Relaxed structures: P63/mmc CuAlO2(11-20) on Pmc21 ScAlN2(100) [wurtzite (11-20)]

1 cell of CuAlO2(11-20) on 2 of ScAlN2(100), with [1-100] along [001]; the film is strained by +4.7% and +0.5% in the plane and −1.1% along its normal. The learned potential PET-MAD placed the film on the substrate, for up to three pairs of terminations. DFT then relaxed up to 6 Å on each side of the interface, with the rest of the substrate held and the rest of the film rigid, and the same atoms of each slab alone.

The strained slab of P63/mmc CuAlO2(11-20) alone (26 Al, 26 Cu and 52 O atoms), relaxed in r2SCAN+rVV10:
104
Lattice="4.9339 0 0 0 11.8311 0 0 0 30.24" pbc="T T F"
O 3.34 0.353 6.69
O 1.275 2.399 6.688
O 1.274 6.268 6.69
O 3.34 8.314 6.689
Cu 1.268 4.333 6.804
Cu 3.347 10.249 6.804
Al 4.774 1.376 6.924
Al 4.774 7.291 6.924
Al 2.307 1.377 7.979
Al 2.307 7.292 7.979
O 0.731 0.342 8.123
O 3.884 2.411 8.122
O 3.884 6.258 8.123
O 0.73 8.326 8.123
Cu 3.905 4.334 8.198
Cu 0.71 10.25 8.198
O 3.149 0.376 9.497
O 1.465 2.377 9.497
Cu 1.46 4.335 9.502
O 1.465 6.292 9.497
O 3.149 8.293 9.497
Cu 3.155 10.25 9.501
Al 4.774 1.377 9.562
Al 4.774 7.292 9.562
O 0.667 0.366 10.923
Al 2.308 1.377 10.893
O 3.949 2.388 10.923
Cu 3.95 4.335 10.931
O 3.948 6.281 10.924
Al 2.307 7.293 10.894
O 0.667 8.304 10.923
Cu 0.665 10.251 10.93
O 3.128 0.364 12.319
Al 4.776 1.377 12.318
O 1.487 2.39 12.318
Cu 1.486 4.336 12.32
O 1.485 6.28 12.32
Al 4.773 7.294 12.318
O 3.13 8.307 12.318
Cu 3.127 10.251 12.32
O 0.661 0.364 13.72
Al 2.309 1.377 13.719
O 3.954 2.39 13.718
Cu 3.953 4.336 13.721
O 3.952 6.28 13.721
Al 2.306 7.294 13.719
O 0.663 8.307 13.719
Cu 0.66 10.251 13.721
O 3.128 0.364 15.121
Al 4.776 1.377 15.12
O 1.487 2.39 15.119
Cu 1.486 4.336 15.122
O 1.485 6.28 15.121
Al 4.773 7.294 15.12
O 3.13 8.307 15.12
Cu 3.127 10.251 15.122
O 0.661 0.364 16.522
Al 2.309 1.377 16.521
O 3.954 2.39 16.52
Cu 3.953 4.336 16.522
O 3.952 6.28 16.522
Al 2.306 7.294 16.521
O 0.663 8.307 16.521
Cu 0.66 10.251 16.523
O 3.128 0.364 17.923
Al 4.776 1.377 17.922
O 1.487 2.39 17.921
Cu 1.486 4.336 17.923
O 1.485 6.28 17.923
Al 4.773 7.294 17.922
O 3.13 8.307 17.922
Cu 3.127 10.251 17.923
O 0.665 0.365 19.319
Al 2.308 1.379 19.348
O 3.949 2.39 19.317
Cu 3.951 4.336 19.318
O 3.948 6.281 19.319
Al 2.306 7.295 19.349
O 0.666 8.306 19.319
Cu 0.664 10.252 19.32
O 3.152 0.378 20.745
Al 4.774 1.38 20.677
O 1.463 2.377 20.745
Cu 1.459 4.337 20.738
O 1.462 6.295 20.746
Al 4.773 7.294 20.677
O 3.153 8.293 20.747
Cu 3.156 10.252 20.739
O 0.735 0.338 22.128
O 3.88 2.417 22.129
Cu 3.905 4.336 22.061
O 3.88 6.254 22.128
O 0.736 8.334 22.13
Cu 0.709 10.252 22.062
Al 2.307 1.378 22.265
Al 2.307 7.294 22.267
Al 4.775 1.376 23.322
Al 4.775 7.293 23.322
Cu 1.255 4.332 23.449
O 1.273 6.262 23.549
Cu 3.362 10.25 23.452
O 3.34 0.349 23.552
O 1.276 2.403 23.554
O 3.342 8.321 23.555

The interface (50 Al, 26 Cu, 48 N, 52 O and 24 Sc atoms), relaxed in r2SCAN+rVV10:
200
Lattice="4.9339 0 0 0 11.8311 0 0 0 50.4" pbc="T T F"
Sc 2.434 1.011 6.736
Sc 4.901 4.91 6.738
Sc 2.434 6.927 6.736
Sc 4.901 10.825 6.738
N 4.542 0.983 6.872
N 2.078 4.938 6.872
N 4.542 6.899 6.872
N 2.078 10.853 6.872
Al 0.052 1.985 8.416
N 1.951 2.125 8.374
N 4.422 3.794 8.374
Al 2.521 3.933 8.415
Al 0.052 7.901 8.416
N 1.951 8.04 8.374
N 4.422 9.71 8.374
Al 2.521 9.849 8.415
Sc 2.454 1.039 10.077
N 4.621 1.086 10.103
N 2.154 4.832 10.103
Sc 4.924 4.878 10.079
Sc 2.454 6.955 10.077
N 4.621 7.002 10.103
N 2.154 10.748 10.103
Sc 4.924 10.793 10.079
Al 0.092 2.013 11.741
N 1.97 2.132 11.741
N 4.437 3.784 11.741
Al 2.559 3.903 11.741
Al 0.092 7.928 11.741
N 1.97 8.047 11.741
N 4.437 9.7 11.741
Al 2.559 9.818 11.741
Sc 2.464 1.038 13.401
N 4.626 1.085 13.401
N 2.159 4.83 13.401
Sc 4.931 4.878 13.401
Sc 2.464 6.953 13.401
N 4.626 7.001 13.401
N 2.159 10.746 13.401
Sc 4.931 10.793 13.401
Al 0.092 2.013 15.062
N 1.97 2.132 15.062
N 4.437 3.784 15.062
Al 2.559 3.903 15.062
Al 0.092 7.928 15.062
N 1.97 8.047 15.062
N 4.437 9.7 15.062
Al 2.559 9.818 15.062
Sc 2.464 1.038 16.723
N 4.626 1.085 16.723
N 2.159 4.83 16.723
Sc 4.931 4.878 16.723
Sc 2.464 6.953 16.723
N 4.626 7.001 16.723
N 2.159 10.746 16.723
Sc 4.931 10.793 16.723
Al 0.092 2.013 18.384
N 1.97 2.132 18.384
N 4.437 3.784 18.384
Al 2.559 3.903 18.384
Al 0.092 7.928 18.384
N 1.97 8.047 18.384
N 4.437 9.7 18.384
Al 2.559 9.818 18.384
Sc 2.464 1.038 20.045
N 4.626 1.085 20.045
N 2.159 4.83 20.045
Sc 4.931 4.878 20.045
Sc 2.464 6.953 20.045
N 4.626 7.001 20.045
N 2.159 10.746 20.045
Sc 4.931 10.793 20.045
Al 2.569 3.869 21.643
Al 0.084 2.004 21.723
N 4.442 3.775 21.682
Al 0.098 7.94 21.74
N 1.987 8.033 21.721
N 4.446 9.724 21.718
Al 2.567 9.802 21.653
N 1.979 2.092 21.753
N 2.146 4.816 23.258
Sc 0.024 4.964 23.294
N 2.127 10.744 23.278
Sc 2.434 1.006 23.436
N 4.596 1.114 23.41
Sc 2.505 6.916 23.381
N 4.631 7.036 23.4
Sc 4.896 10.82 23.412
Al 2.621 3.757 24.685
Al 2.525 9.672 24.736
N 4.435 3.842 24.888
Al 0.093 2.098 25.045
N 2.004 7.946 25.042
N 4.306 9.686 25.031
N 1.955 2.131 25.137
Al 0.12 7.992 25.299
Cu 4.267 5.14 26.136
Cu 0.411 10.687 26.187
O 4.257 1.82 26.601
O 4.105 6.911 26.574
Al 2.546 1.405 26.857
Al 2.405 7.675 26.897
O 1.256 0.191 27.045
O 0.856 8.618 27.073
O 1.679 6.404 28.096
Al 0.152 1.26 28.157
O 1.753 2.474 28.151
Cu 1.718 4.44 28.18
Al 0.021 7.549 28.233
O 3.296 8.488 28.31
O 3.435 0.4 28.358
Cu 3.33 10.374 28.417
O 4.16 6.389 29.548
Al 2.589 1.482 29.638
O 4.226 2.492 29.561
Cu 4.205 4.427 29.574
Al 2.511 7.383 29.643
O 0.948 0.47 29.679
O 0.885 8.387 29.696
Cu 0.92 10.349 29.728
Al 0.096 1.493 31.015
O 1.745 2.503 31.023
Cu 1.734 4.427 31.023
O 1.714 6.358 31.019
Al 0.067 7.384 31.039
O 3.363 8.377 31.043
O 3.393 0.489 31.061
Cu 3.378 10.355 31.059
O 0.908 0.464 32.437
Al 2.556 1.478 32.436
O 4.202 2.49 32.435
Cu 4.2 4.436 32.438
O 4.199 6.38 32.437
Al 2.554 7.394 32.436
O 0.911 8.407 32.436
Cu 0.908 10.351 32.438
O 3.375 0.464 33.838
Al 0.089 1.478 33.837
O 1.735 2.49 33.836
Cu 1.733 4.436 33.839
O 1.732 6.38 33.838
Al 0.087 7.394 33.837
O 3.378 8.407 33.837
Cu 3.374 10.351 33.839
O 0.908 0.464 35.239
Al 2.556 1.478 35.238
O 4.202 2.49 35.237
Cu 4.2 4.436 35.239
O 4.199 6.38 35.239
Al 2.554 7.394 35.238
O 0.911 8.407 35.238
Cu 0.908 10.351 35.239
O 3.375 0.464 36.639
Al 0.089 1.478 36.638
O 1.735 2.49 36.638
Cu 1.733 4.436 36.64
O 1.732 6.38 36.64
Al 0.087 7.394 36.638
O 3.378 8.407 36.638
Cu 3.374 10.351 36.64
O 0.908 0.464 38.04
Al 2.556 1.478 38.039
O 4.202 2.49 38.038
Cu 4.2 4.436 38.041
O 4.199 6.38 38.041
Al 2.554 7.394 38.039
O 0.911 8.407 38.039
Cu 0.908 10.351 38.041
O 3.38 0.465 39.437
O 1.73 2.49 39.435
Cu 1.731 4.436 39.436
O 1.728 6.381 39.436
O 3.381 8.406 39.437
Cu 3.379 10.352 39.437
Al 0.088 1.478 39.466
Al 0.087 7.395 39.466
Al 2.554 1.48 40.794
Al 2.554 7.394 40.794
O 0.933 0.478 40.862
O 4.178 2.477 40.863
Cu 4.173 4.437 40.856
O 4.177 6.395 40.864
O 0.933 8.393 40.864
Cu 0.937 10.352 40.856
O 3.449 0.438 42.246
O 1.66 2.517 42.247
Cu 1.685 4.436 42.179
O 1.661 6.354 42.246
O 3.45 8.434 42.247
Cu 3.424 10.352 42.179
Al 0.088 1.478 42.383
Al 0.087 7.394 42.385
Al 2.556 1.476 43.44
Al 2.555 7.393 43.44
Cu 3.97 4.432 43.567
Cu 1.142 10.35 43.569
O 1.121 0.449 43.67
O 3.99 2.503 43.672
O 3.988 6.362 43.667
O 1.123 8.421 43.672
